Relaxed surfaces of Sr2N (R-3m)

Miller indices refer to the conventional cell with roughly a = 3.9 Å, c = 20.7 Å. A slab's termination, or an adsorbate's site, needn't be the most stable one. Unless it was free, the lattice is the bulk crystal's, which may come from another functional.

A (0001) slab (2 N and 4 Sr atoms), relaxed in r2SCAN:
6
Lattice="3.8352 0 0 -1.9176 3.3214 0 0 0 25.1412" pbc="T T F"
Sr 0 0 7.776
N 0 2.214 9.068
Sr 1.918 1.107 10.508
Sr 0 2.214 14.633
N 1.918 1.107 16.073
Sr 0 0 17.365

A (1 0 -1 10) slab (9 N and 18 Sr atoms), relaxed in r2SCAN:
27
Lattice="3.8352 0 0 0 13.1072 0 0 0 30.7396" pbc="T T F"
Sr 0 7.991 7.829
N 1.918 6.472 8.581
Sr 0 4.838 8.854
Sr 1.918 10.956 9.479
N 0 9.363 10.034
Sr 1.918 7.668 10.756
Sr 0 0.767 11.25
N 1.918 12.199 11.753
Sr 0 10.545 12.376
Sr 1.918 3.561 13.029
N 0 1.873 13.574
Sr 1.918 0.223 14.152
Sr 0 6.36 14.82
N 1.918 4.691 15.37
Sr 0 3.021 15.919
Sr 1.918 9.158 16.588
N 0 7.509 17.166
Sr 1.918 5.82 17.71
Sr 0 11.943 18.364
N 1.918 10.289 18.986
Sr 0 8.614 19.49
Sr 1.918 1.713 19.983
N 0 0.018 20.706
Sr 1.918 11.532 21.26
Sr 0 4.543 21.886
N 1.918 2.909 22.159
Sr 0 1.39 22.911

A (10-17) slab (7 N and 14 Sr atoms), relaxed in r2SCAN:
21
Lattice="3.8352 0 0 -1.9176 10.4539 0 0 0 29.3088" pbc="T T F"
Sr 0 10.126 7.782
Sr 0 6.836 8.23
N 1.918 8.489 8.236
Sr 0 2.315 9.923
N 1.918 0.606 10.18
Sr 1.918 9.291 10.593
Sr 1.918 4.814 12.148
N 0 3.068 12.407
Sr 1.918 1.348 12.702
Sr 0 7.263 14.397
N 1.918 5.529 14.654
Sr 0 3.795 14.912
Sr 1.918 9.711 16.607
N 0 7.991 16.902
Sr 1.918 6.244 17.161
Sr 1.917 1.767 18.715
N 0 -0.001 19.129
Sr 0 8.744 19.386
N 1.918 2.57 21.073
Sr 0 4.223 21.079
Sr 0 0.932 21.527

A (10-14) slab (6 N and 12 Sr atoms), relaxed in r2SCAN:
18
Lattice="3.8352 0 0 0 8.2967 0 0 0 29.8611" pbc="T T F"
Sr 0 4.806 7.687
N 1.918 6.365 8.139
Sr 0 8.108 8.126
Sr 1.918 6.511 10.612
N 0 8.294 10.724
Sr 1.918 1.719 10.898
Sr 0 0.045 13.324
N 1.918 1.776 13.526
Sr 0 3.512 13.734
Sr 1.918 1.807 16.127
N 0 3.543 16.335
Sr 1.918 5.273 16.538
Sr 0 3.6 18.963
N 1.918 5.321 19.137
Sr 0 7.105 19.249
Sr 1.918 5.508 21.736
N 0 7.25 21.723
Sr 1.918 0.513 22.174
